Relaxed structures from a DFT study of an O vacancy holding one H in amorphous In-Ga-Zn oxide (In:Ga:Zn = 4:2:3)

They can include metastable forms and reference structures, such as a clean host or a free molecule. Learned potentials proposed many of the starting structures, and made any amorphous part.

A periodic cell (Ga16HIn32O95Zn24, charge +1), relaxed in r2SCAN:
168
Lattice="13.0016 0 0 0 13.0016 0 0 0 13.0016" pbc="T T T"
O 0.153 9.981 0.019
Ga 11.313 10.195 0.041
In 7.627 10.713 0.141
O 7.841 8.671 0.241
O 3.462 2.518 0.501
O 1.377 12.611 0.613
O 12.356 1.702 0.78
Zn 9.528 4.301 0.827
O 9.735 6.236 0.769
O 4.403 7.945 0.936
Ga 2.309 3.852 0.951
O 11.117 11.916 0.995
O 5.795 5.259 1.085
Ga 4.236 9.747 1.186
O 2.865 5.552 1.262
O 5.753 10.757 1.445
Zn 1.448 6.877 1.492
O 12.551 7.087 1.47
O 10.645 9.327 1.526
Zn 12.638 12.913 1.495
O 6.036 1.249 1.62
Ga 4.442 6.315 1.777
In 8.032 1.077 1.913
In 8.836 7.753 1.878
O 8.196 11.771 1.902
Zn 5.038 12.658 1.973
Ga 12.579 2.975 2.067
O 11.097 4.064 2.119
O 8.364 3.307 2.243
O 2.971 10.418 2.31
Zn 2.046 12.087 2.348
O 1.226 3.646 2.438
Zn 9.912 10.99 2.449
Ga 11.95 8.428 2.532
In 6.759 4.547 2.873
O 3.402 0.248 3.02
O 7.585 6.511 3.012
O 9.653 0.918 3.181
Zn 11.128 5.71 3.245
O 2.198 7.471 3.245
O 8.561 9.416 3.334
In 6.895 10.647 3.353
O 0.358 12.36 3.405
O 10.577 7.567 3.464
O 0.065 9.487 3.545
O 4.818 6.181 3.565
Zn 2.047 9.31 3.55
Zn 3.973 2.007 3.69
In 10.043 2.952 3.688
O 12.345 2.352 3.871
O 5.474 3.171 3.907
O 5.749 12.218 3.953
O 12.754 5.651 4.339
O 10.711 11.083 4.308
Ga 12.552 11.004 4.442
Zn 0.694 0.984 4.506
O 9.872 4.838 4.539
In 0.815 3.92 4.65
In 6.451 7.202 4.593
O 5.944 9.238 4.57
O 2.232 2.403 4.735
In 3.189 6.668 4.825
In 3.77 12.181 4.854
In 9.72 8.797 4.983
In 9.922 12.943 5.009
O 6.931 4.898 5.203
O 2.925 10.194 5.168
O 4.584 1.095 5.474
Zn 6.382 0.299 5.606
O 9.895 2.038 5.648
Ga 5.958 3.349 5.687
Ga 8.659 5.433 5.73
O 8.066 12.357 5.723
O 2.143 5.214 5.822
O 8.347 7.305 5.844
O 1.887 0.082 5.966
O 12.042 0.224 5.953
In 12.846 6.8 5.971
O 4.808 7.315 6.089
O 11.477 8.314 6.096
O 0.138 10.69 6.308
In 4.906 9.502 6.357
Ga 11.561 1.941 6.549
O 1.53 7.93 6.517
In 3.013 1.832 6.624
O 12.782 3.258 6.585
O 6.908 2.028 6.728
Ga 1.925 9.781 6.683
O 4.873 11.638 6.685
O 9.313 9.865 6.806
O 4.759 3.49 7.1
Ga 0.563 12.409 7.077
Zn 7.89 11.149 7.19
Zn 3.182 4.576 7.271
O 8.866 4.678 7.358
In 8.78 2.637 7.472
O 6.578 9.603 7.71
In 11.449 9.634 7.675
Zn 5.283 6.696 7.847
In 8.295 8.237 7.877
O 3.355 9.164 7.863
O 12.922 5.966 7.952
O 2.122 11.35 7.995
O 10.558 1.771 8.119
O 2.142 3.046 8.139
Ga 3.898 12.125 8.142
O 7.015 6.693 8.404
O 3.922 0.921 8.451
In 0.29 3.949 8.529
O 3.685 5.995 8.536
O 0.018 0.147 8.633
In 1.782 7.178 8.585
H 7.532 11.938 8.665
O 10.234 8.245 8.79
In 5.692 2.33 8.851
O 10.893 11.049 9.109
O 12.985 8.441 9.181
In 10.995 0.164 9.324
O 7.673 3.16 9.318
In 8.102 5.25 9.387
In 11.566 6.801 9.444
Ga 2.702 10.088 9.486
O 10.087 5.42 9.701
O 4.312 11.122 9.704
Zn 2.769 2.021 9.752
In 6.127 9.822 9.77
O 1.695 5.31 9.956
O 4.228 3.281 10.093
O 8.015 8.928 10.061
O 12.305 3.235 10.167
Ga 3.522 4.966 10.153
O 2.464 8.387 10.21
Zn 7.449 12.642 10.206
O 9.214 0.485 10.421
In 9.89 9.683 10.413
Zn 0.715 12.567 10.36
O 6.28 1.145 10.555
O 1.429 10.831 10.679
Zn 10.937 4.368 11.037
O 5.455 8.366 11.006
O 1.732 1.143 11.069
O 11.972 0.315 11.249
In 8.188 2.31 11.284
O 7.329 5.873 11.291
In 0.475 8.788 11.293
O 12.103 6.051 11.376
O 6.621 11.251 11.364
O 4.341 5.723 11.599
Zn 7.252 7.763 11.631
O 11.276 8.722 11.705
Zn 4.674 11.549 11.691
In 12.993 2.195 11.815
Zn 0.95 5.592 11.773
In 3.677 7.799 11.899
O 9.797 3.359 12.148
O 9.66 10.919 12.113
O 6.568 3.326 12.224
Ga 6.001 5.061 12.256
In 10.205 0.007 12.387
O 1.623 7.338 12.468
O 3.534 10.105 12.487
O 1.01 3.875 12.625
In 5.342 1.787 12.706
Zn 1.782 10.953 12.708
O 4.3 12.981 12.835
Zn 2.572 0.915 12.895
O 8.45 0.9 12.912
Zn 11.282 6.932 12.909

A periodic cell (Ga16HIn32O95Zn24, charge +1), relaxed in HSE06:
168
Lattice="13.0016 0 0 0 13.0016 0 0 0 13.0016" pbc="T T T"
Ga 11.311 10.192 0.034
In 7.638 10.694 0.139
O 7.834 8.665 0.252
O 3.42 2.503 0.639
O 1.402 12.604 0.62
O 12.402 1.728 0.78
Zn 9.514 4.304 0.811
O 9.731 6.243 0.768
O 4.404 7.941 0.912
Ga 2.274 3.873 0.986
O 11.12 11.93 0.962
O 5.806 5.229 1.066
Ga 4.232 9.742 1.177
O 2.873 5.559 1.269
Zn 1.471 6.907 1.492
O 12.573 7.12 1.465
O 10.653 9.344 1.53
O 5.749 10.742 1.465
Zn 12.651 12.917 1.46
O 6.061 1.227 1.709
Ga 4.466 6.306 1.736
In 8.063 1.068 1.894
In 8.832 7.742 1.873
O 8.194 11.75 1.89
Zn 5.073 12.625 2.043
Ga 12.561 2.984 2.086
O 11.072 4.058 2.128
O 8.342 3.302 2.24
O 2.937 10.385 2.274
Zn 9.925 11.002 2.443
Zn 2.054 12.079 2.36
O 1.176 3.718 2.459
Ga 11.948 8.436 2.533
In 6.758 4.55 2.881
O 7.574 6.512 3.005
O 3.426 0.208 3.05
O 9.638 0.929 3.191
Zn 11.122 5.699 3.285
O 2.197 7.473 3.277
O 8.563 9.399 3.337
In 6.899 10.612 3.343
O 10.573 7.562 3.443
O 0.362 12.367 3.402
O 4.845 6.184 3.524
O 0.053 9.497 3.549
Zn 2.04 9.313 3.569
Zn 3.954 2.004 3.698
In 10.019 2.956 3.685
O 12.336 2.365 3.879
O 5.448 3.197 3.904
O 5.775 12.172 3.995
O 10.716 11.131 4.296
O 12.724 5.65 4.41
Ga 12.55 11.018 4.438
Zn 0.676 0.983 4.519
O 9.83 4.828 4.526
In 6.456 7.198 4.589
O 5.962 9.225 4.582
O 2.212 2.407 4.741
In 0.797 3.926 4.672
In 3.232 6.613 4.777
In 3.783 12.181 4.886
In 9.704 8.744 4.971
In 9.926 12.963 5.011
O 6.918 4.898 5.203
O 2.921 10.206 5.177
O 4.583 1.094 5.472
Zn 6.394 0.302 5.615
O 9.894 2.048 5.641
Ga 5.942 3.351 5.678
Ga 8.642 5.418 5.737
O 2.161 5.223 5.801
O 8.341 7.287 5.846
O 8.101 12.405 5.786
O 1.894 0.087 5.982
O 12.049 0.245 5.952
In 12.857 6.821 6.01
O 4.805 7.304 6.059
O 11.474 8.322 6.076
O 0.126 10.706 6.305
In 4.918 9.5 6.354
Ga 11.548 1.95 6.55
In 3.013 1.833 6.619
O 12.765 3.262 6.599
O 1.483 7.968 6.625
O 6.908 2.05 6.713
Ga 1.943 9.793 6.707
O 4.884 11.635 6.693
O 9.302 9.829 6.772
O 4.739 3.474 7.084
Ga 0.561 12.41 7.074
Zn 7.897 11.123 7.172
Zn 3.172 4.58 7.275
O 8.875 4.665 7.353
In 8.771 2.636 7.468
In 11.39 9.658 7.622
O 6.58 9.576 7.712
Zn 5.275 6.719 7.836
In 8.295 8.224 7.886
O 3.407 9.2 7.853
O 12.904 5.957 7.969
O 2.126 11.342 8
O 10.532 1.743 8.103
O 2.123 3.049 8.121
Ga 3.902 12.122 8.142
O 3.906 0.918 8.432
O 7.018 6.681 8.389
In 0.281 3.952 8.528
O 3.68 6.003 8.53
O 0.01 0.125 8.633
In 1.757 7.168 8.631
H 7.564 11.802 8.706
In 5.692 2.335 8.833
O 10.247 8.255 8.77
O 10.876 11.046 9.077
In 11.002 0.161 9.319
O 7.668 3.184 9.302
O 12.994 8.385 9.264
In 8.098 5.248 9.379
In 11.56 6.808 9.468
Ga 2.735 10.095 9.492
Zn 2.775 2.026 9.732
O 10.069 5.454 9.693
O 4.336 11.135 9.703
In 6.15 9.832 9.77
O 1.703 5.316 9.953
O 4.224 3.295 10.052
Ga 3.529 4.977 10.139
O 8.035 8.929 10.055
O 12.307 3.243 10.168
O 2.501 8.398 10.198
Zn 7.479 12.613 10.181
O 9.236 0.468 10.42
O 6.345 1.128 10.433
In 9.909 9.677 10.4
Zn 0.719 12.57 10.364
O 1.454 10.836 10.677
Zn 10.899 4.356 11.008
O 5.468 8.374 10.987
O 1.732 1.164 11.069
O 11.97 0.333 11.245
In 8.137 2.279 11.257
O 7.319 5.863 11.279
In 0.488 8.792 11.304
O 12.083 6.026 11.388
O 6.641 11.24 11.377
O 4.345 5.729 11.586
Zn 7.257 7.761 11.621
O 11.271 8.726 11.704
Zn 4.706 11.588 11.692
In 0 2.208 11.808
Zn 0.939 5.596 11.763
In 3.696 7.808 11.877
O 9.713 3.382 12.109
O 9.663 10.907 12.1
O 6.498 3.291 12.183
Ga 5.998 5.051 12.233
O 1.641 7.349 12.448
In 10.195 12.99 12.356
O 3.566 10.131 12.48
O 1.043 3.872 12.609
Zn 1.796 10.945 12.709
O 4.332 0.041 12.811
Zn 2.578 0.914 12.88
O 8.462 0.901 12.905
In 5.301 1.858 12.893
Zn 11.291 6.931 12.92
O 0.149 9.994 12.994

A periodic cell (Ga16In32O96Zn24), relaxed in r2SCAN:
168
Lattice="13.0016 0 0 0 13.0016 0 0 0 13.0016" pbc="T T T"
O 0.138 9.971 0.018
Ga 11.3 10.185 0.018
O 7.837 8.668 0.233
In 7.59 10.698 0.189
O 3.466 2.541 0.402
O 9.738 6.235 0.746
O 1.385 12.633 0.654
O 12.339 1.692 0.794
Zn 9.544 4.308 0.848
O 4.389 7.956 0.946
Ga 2.31 3.828 0.961
O 11.109 11.903 0.993
O 5.764 5.267 1.085
Ga 4.208 9.751 1.25
O 2.836 5.536 1.252
Zn 1.448 6.902 1.458
O 12.536 7.049 1.464
O 10.604 9.317 1.495
O 5.724 10.761 1.513
Zn 12.624 12.907 1.5
O 6.04 1.283 1.643
Ga 4.404 6.32 1.764
In 8.035 1.099 1.938
In 8.823 7.74 1.855
O 8.167 11.79 1.92
Zn 5.017 12.702 2.003
Ga 12.606 2.96 2.08
O 11.133 4.067 2.115
O 8.368 3.333 2.277
O 2.941 10.431 2.359
Zn 9.874 10.99 2.416
Zn 2.04 12.111 2.397
O 1.297 3.517 2.483
Ga 11.916 8.416 2.482
In 6.71 4.54 2.868
O 7.572 6.51 2.976
O 3.399 0.237 3.112
O 9.651 0.942 3.204
Zn 11.207 5.722 3.218
O 2.239 7.458 3.204
O 8.495 9.394 3.324
O 10.559 7.56 3.437
In 6.86 10.665 3.403
O 0.3 12.351 3.389
O 4.817 6.133 3.539
O 0.03 9.472 3.472
Zn 2.008 9.281 3.562
In 10.07 2.975 3.709
Zn 3.903 1.987 3.874
O 12.321 2.355 3.888
O 5.413 3.164 4.004
O 5.742 12.268 3.993
O 12.832 5.618 4.33
O 10.63 11.076 4.253
Ga 12.468 10.972 4.362
In 6.434 7.226 4.537
Zn 0.591 0.907 4.575
O 9.981 4.868 4.564
O 5.858 9.243 4.576
In 0.83 3.85 4.693
In 3.168 6.611 4.808
O 2.137 2.248 4.87
In 3.756 12.103 4.929
In 9.682 8.792 4.957
In 9.909 12.952 5.026
O 7.013 4.896 5.103
O 2.845 10.139 5.173
Zn 6.387 0.387 5.566
O 4.517 1.073 5.629
O 9.902 2.068 5.671
Ga 6.013 3.446 5.733
Ga 8.706 5.458 5.688
O 8.046 12.39 5.729
O 2.259 5.06 5.781
O 8.318 7.307 5.812
O 11.978 0.223 5.954
In 12.781 6.731 5.995
O 1.799 12.882 6.024
O 4.825 7.195 6.053
O 11.375 8.194 6.115
O 12.887 10.626 6.176
O 1.513 7.836 6.425
In 4.839 9.368 6.417
Ga 11.559 1.933 6.608
O 6.894 2.062 6.719
O 12.822 3.214 6.653
Ga 1.833 9.684 6.664
O 4.796 11.52 6.695
In 2.842 1.539 6.761
O 9.261 9.874 6.784
Zn 7.712 11.101 7.11
Ga 0.439 12.217 7.12
O 5.135 4.003 7.284
Zn 3.232 4.451 7.278
O 8.838 4.695 7.323
In 8.783 2.66 7.462
Zn 5.389 6.185 7.623
In 11.373 9.637 7.602
O 6.557 9.484 7.66
O 3.299 9.094 7.846
In 8.267 8.202 7.863
O 12.977 5.924 7.954
O 1.556 10.926 8.022
O 10.528 1.77 8.151
O 2.241 2.955 8.178
Ga 4.936 12.29 8.341
O 6.999 6.65 8.418
O 4.176 0.972 8.511
O 3.661 5.983 8.511
O 12.995 0.195 8.598
In 0.381 3.938 8.581
In 1.872 7.238 8.559
O 6.76 11.993 8.674
O 10.228 8.227 8.778
In 5.768 2.476 8.916
O 10.875 11.051 9.078
O 0.007 8.384 9.18
In 10.98 0.16 9.34
O 7.75 3.181 9.35
In 8.155 5.282 9.396
In 11.604 6.794 9.422
Ga 2.654 10.2 9.386
O 10.151 5.374 9.647
In 6.169 9.912 9.735
O 4.27 11.159 9.715
Zn 2.914 2.007 9.851
O 1.706 5.269 9.993
O 8.02 8.956 10.032
O 4.273 3.355 10.142
O 12.34 3.202 10.172
Ga 3.547 5.038 10.157
O 2.471 8.489 10.211
Zn 0.715 12.596 10.314
O 9.196 0.479 10.44
In 9.903 9.674 10.394
Zn 7.406 12.716 10.384
O 6.273 1.276 10.69
O 1.458 10.91 10.733
Zn 10.985 4.361 11.03
O 5.477 8.507 11.046
O 1.754 1.152 11.067
O 11.971 0.318 11.255
In 8.218 2.36 11.338
O 7.362 5.911 11.296
In 0.509 8.824 11.259
O 12.115 6.033 11.367
O 6.601 11.278 11.46
O 4.381 5.808 11.588
Zn 7.231 7.807 11.596
O 11.286 8.712 11.682
Zn 4.64 11.501 11.735
In 0.003 2.185 11.84
Zn 0.962 5.594 11.796
In 3.692 7.887 11.879
O 9.661 10.909 12.103
O 9.848 3.379 12.165
O 6.633 3.387 12.315
Ga 6.025 5.106 12.261
In 10.203 12.996 12.392
O 1.634 7.354 12.452
O 3.502 10.11 12.557
In 5.376 1.813 12.709
O 0.945 3.886 12.699
Zn 1.754 10.98 12.727
Zn 2.6 0.892 12.896
O 8.487 0.939 12.946
Zn 11.279 6.925 12.874
O 4.327 12.976 12.877

A periodic cell (Ga16In32O96Zn24), relaxed in HSE06:
168
Lattice="13.0016 0 0 0 13.0016 0 0 0 13.0016" pbc="T T T"
O 0.143 9.973 0.005
Ga 11.303 10.181 0.005
O 7.835 8.662 0.237
In 7.596 10.678 0.185
O 3.467 2.534 0.438
O 9.729 6.251 0.726
O 1.403 12.63 0.667
O 12.376 1.718 0.788
Zn 9.544 4.323 0.837
O 4.386 7.951 0.945
Ga 2.307 3.829 0.969
O 11.12 11.914 0.954
O 5.794 5.265 1.079
O 2.852 5.527 1.274
Ga 4.196 9.742 1.256
Zn 1.476 6.91 1.468
O 12.565 7.089 1.455
O 10.614 9.335 1.492
O 5.715 10.743 1.526
Zn 12.633 12.918 1.476
O 6.061 1.256 1.631
Ga 4.429 6.308 1.739
In 8.814 7.726 1.843
In 8.047 1.108 1.914
O 8.162 11.771 1.896
Zn 5.036 12.691 2.029
Ga 12.599 2.977 2.086
O 11.124 4.08 2.121
O 8.355 3.34 2.274
O 2.905 10.402 2.341
Zn 9.885 11.009 2.393
Zn 2.039 12.105 2.415
O 1.28 3.553 2.487
Ga 11.914 8.428 2.48
In 6.711 4.538 2.877
O 7.571 6.506 2.979
O 3.42 0.2 3.14
O 9.622 0.964 3.206
O 2.23 7.454 3.249
Zn 11.211 5.712 3.271
O 8.486 9.373 3.311
O 10.551 7.549 3.401
In 6.858 10.639 3.38
O 0.296 12.361 3.388
O 4.841 6.133 3.514
O 0.005 9.488 3.49
Zn 1.984 9.281 3.583
In 10.054 2.985 3.697
Zn 3.883 1.978 3.89
O 12.307 2.384 3.885
O 5.396 3.168 4.009
O 5.769 12.239 4.016
O 10.613 11.133 4.223
O 12.817 5.622 4.403
Ga 12.441 10.998 4.36
In 6.441 7.216 4.532
Zn 0.55 0.908 4.593
O 9.953 4.859 4.566
O 5.891 9.23 4.589
In 0.822 3.855 4.705
In 3.209 6.563 4.777
O 2.104 2.232 4.876
In 9.645 8.722 4.922
In 3.772 12.096 4.954
In 9.906 12.982 5.016
O 7.006 4.882 5.103
O 2.84 10.144 5.183
Zn 6.393 0.385 5.572
O 4.502 1.065 5.633
O 9.886 2.091 5.66
Ga 5.997 3.443 5.736
Ga 8.69 5.431 5.705
O 2.3 5.036 5.752
O 8.312 7.278 5.822
O 8.082 12.452 5.798
O 11.969 0.267 5.93
In 12.774 6.763 6.041
O 4.832 7.19 6.032
O 11.358 8.214 6.07
O 1.81 12.865 6.061
O 12.786 10.681 6.186
In 4.895 9.366 6.421
O 1.496 7.83 6.539
Ga 11.535 1.956 6.591
O 6.879 2.068 6.717
O 12.811 3.217 6.656
Ga 1.923 9.638 6.707
O 9.21 9.849 6.713
O 4.836 11.523 6.694
In 2.83 1.533 6.756
Zn 7.707 11.116 7.113
Ga 0.45 12.186 7.134
O 5.13 3.998 7.287
Zn 3.228 4.454 7.29
O 8.835 4.662 7.33
In 8.76 2.636 7.455
In 11.247 9.734 7.474
Zn 5.384 6.197 7.623
O 6.58 9.481 7.682
O 3.385 9.128 7.848
In 8.276 8.196 7.871
O 12.925 5.905 7.964
O 1.533 10.861 8.028
O 10.507 1.761 8.13
O 2.222 2.948 8.161
Ga 4.942 12.285 8.348
O 7.019 6.638 8.396
O 4.182 0.969 8.504
O 3.662 5.983 8.518
O 12.981 0.152 8.601
In 0.361 3.936 8.568
In 1.853 7.199 8.636
O 10.272 8.279 8.727
O 6.758 11.979 8.693
In 5.756 2.477 8.93
O 10.805 11.081 9.018
In 10.972 0.173 9.328
O 7.733 3.173 9.346
O 0.079 8.273 9.317
In 8.141 5.263 9.386
In 11.594 6.818 9.445
Ga 2.676 10.198 9.4
O 10.116 5.443 9.658
In 6.195 9.915 9.745
O 4.284 11.165 9.72
Zn 2.902 2.001 9.832
O 1.714 5.273 9.979
O 8.055 8.958 10.02
O 4.256 3.353 10.128
O 12.341 3.216 10.169
Ga 3.553 5.038 10.16
O 2.537 8.498 10.213
Zn 0.702 12.593 10.331
O 9.196 0.488 10.436
In 9.935 9.685 10.368
Zn 7.404 12.723 10.388
O 6.271 1.28 10.692
O 1.478 10.915 10.736
Zn 10.96 4.374 10.998
O 5.509 8.515 11.048
O 1.742 1.164 11.068
O 11.956 0.339 11.239
In 8.205 2.36 11.339
O 7.348 5.898 11.274
In 0.549 8.808 11.298
O 12.098 6.019 11.381
O 6.618 11.273 11.471
O 4.391 5.807 11.585
Zn 7.261 7.799 11.582
O 11.288 8.727 11.671
Zn 4.655 11.499 11.74
In 0.005 2.202 11.83
Zn 0.95 5.595 11.782
In 3.729 7.894 11.873
O 9.809 3.412 12.138
O 9.67 10.905 12.08
O 6.606 3.372 12.301
Ga 6.03 5.096 12.254
O 1.672 7.343 12.445
In 10.196 12.977 12.361
O 3.518 10.109 12.562
In 5.368 1.808 12.728
O 0.977 3.882 12.679
Zn 1.766 10.98 12.734
Zn 2.603 0.892 12.887
O 8.523 0.956 12.941
Zn 11.291 6.933 12.885
O 4.33 12.985 12.861

A periodic cell (Ga16HIn32O95Zn24, net moment 1 μB), relaxed in r2SCAN:
168
Lattice="13.0016 0 0 0 13.0016 0 0 0 13.0016" pbc="T T T"
O 0.138 9.991 0.001
Ga 11.296 10.192 0.007
In 7.599 10.722 0.149
O 7.829 8.689 0.268
O 3.458 2.53 0.421
O 9.712 6.248 0.72
O 1.386 12.627 0.659
O 12.313 1.687 0.785
Zn 9.527 4.317 0.833
Ga 2.3 3.824 0.958
O 4.363 7.944 0.972
O 11.1 11.905 0.981
O 5.755 5.232 1.082
Ga 4.215 9.748 1.238
O 2.828 5.531 1.272
Zn 1.444 6.893 1.49
O 12.534 7.051 1.459
O 10.616 9.319 1.488
O 5.727 10.769 1.5
Zn 12.622 12.9 1.487
O 6.028 1.261 1.645
Ga 4.408 6.3 1.772
In 8.026 1.095 1.93
In 8.83 7.747 1.868
O 8.166 11.78 1.909
Zn 5.024 12.685 2.045
Ga 12.581 2.96 2.065
O 11.114 4.078 2.1
O 8.354 3.329 2.262
O 2.932 10.424 2.335
Zn 9.877 10.986 2.411
Zn 2.037 12.11 2.406
O 1.271 3.518 2.469
Ga 11.927 8.422 2.478
In 6.708 4.534 2.876
O 7.568 6.507 2.972
O 3.404 0.226 3.119
O 9.636 0.943 3.199
Zn 11.202 5.718 3.22
O 2.212 7.459 3.246
O 8.515 9.392 3.333
O 10.566 7.557 3.424
In 6.878 10.665 3.393
O 0.292 12.35 3.381
O 4.822 6.146 3.548
O 0.034 9.48 3.474
Zn 2.017 9.294 3.565
In 10.052 2.979 3.698
Zn 3.891 1.985 3.871
O 12.293 2.363 3.872
O 5.392 3.169 3.992
O 5.752 12.255 4.022
O 10.626 11.086 4.245
O 12.826 5.624 4.318
Ga 12.463 10.976 4.369
In 6.449 7.228 4.54
Zn 0.552 0.907 4.566
O 9.969 4.87 4.558
O 5.921 9.256 4.612
In 0.817 3.857 4.67
O 2.103 2.243 4.848
In 3.192 6.638 4.833
In 9.713 8.77 4.957
In 3.753 12.124 4.955
In 9.905 12.96 5.019
O 7.013 4.873 5.104
O 2.89 10.146 5.178
O 4.491 1.099 5.639
Zn 6.35 0.313 5.662
O 9.873 2.08 5.664
Ga 5.992 3.422 5.723
Ga 8.701 5.447 5.694
O 2.238 5.083 5.768
O 8.325 7.301 5.822
O 8.069 12.399 5.796
O 11.97 0.238 5.935
In 12.831 6.725 5.989
O 1.793 12.871 6.013
O 4.858 7.232 6.065
O 11.415 8.173 6.109
O 12.879 10.633 6.179
O 1.56 7.83 6.483
In 4.946 9.425 6.452
Ga 11.535 1.942 6.589
O 12.792 3.228 6.631
In 2.78 1.565 6.749
O 6.861 2.05 6.749
Ga 1.926 9.664 6.684
O 4.897 11.599 6.728
O 9.335 9.829 6.774
Ga 0.45 12.198 7.12
Zn 7.981 11.154 7.235
O 5.11 4.013 7.259
Zn 3.204 4.462 7.269
O 8.82 4.693 7.332
In 8.764 2.654 7.471
Zn 5.383 6.153 7.604
In 11.443 9.604 7.617
O 6.637 9.64 7.757
In 8.282 8.204 7.87
O 3.405 9.143 7.856
O 12.953 5.927 7.96
O 1.576 10.901 8.021
O 10.517 1.755 8.138
O 2.187 3.004 8.17
O 6.972 6.685 8.419
Ga 4.873 12.366 8.395
O 3.996 0.995 8.509
O 3.658 5.979 8.514
O 0.004 0.181 8.591
In 0.327 3.937 8.57
In 1.839 7.187 8.603
O 10.232 8.232 8.776
H 7.971 11.781 8.798
In 5.738 2.436 8.879
O 10.926 11.03 9.087
O 12.997 8.379 9.187
In 10.984 0.145 9.33
O 7.72 3.184 9.345
In 8.114 5.282 9.392
In 11.579 6.79 9.437
Ga 2.675 10.186 9.393
O 10.109 5.391 9.663
O 4.327 11.119 9.723
Zn 2.848 2.035 9.844
In 6.13 9.739 9.812
O 1.692 5.29 9.997
O 4.263 3.335 10.122
Ga 3.534 5.017 10.148
O 8.027 8.86 10.092
O 12.301 3.21 10.172
O 2.476 8.474 10.203
Zn 7.448 12.636 10.177
Zn 0.713 12.593 10.32
O 9.217 0.5 10.447
In 9.887 9.684 10.38
O 6.304 1.159 10.566
O 1.489 10.916 10.729
Zn 10.936 4.359 11.034
O 1.722 1.165 11.078
O 5.485 8.388 11.147
O 11.97 0.307 11.248
In 8.201 2.315 11.305
O 7.338 5.854 11.312
In 0.502 8.837 11.256
O 12.09 6.022 11.373
O 6.621 11.248 11.362
O 4.335 5.759 11.612
Zn 7.284 7.734 11.683
O 11.279 8.72 11.676
Zn 4.662 11.506 11.717
In 12.975 2.19 11.834
Zn 0.938 5.594 11.802
In 3.655 7.843 11.911
O 9.649 10.916 12.09
O 6.57 3.323 12.236
O 9.808 3.36 12.163
Ga 5.981 5.055 12.253
In 10.197 0.007 12.387
O 1.61 7.354 12.46
O 3.523 10.101 12.54
In 5.356 1.772 12.716
O 0.942 3.882 12.689
Zn 1.776 10.977 12.732
O 4.309 12.97 12.842
Zn 2.579 0.896 12.889
O 8.45 0.908 12.936
Zn 11.27 6.938 12.875
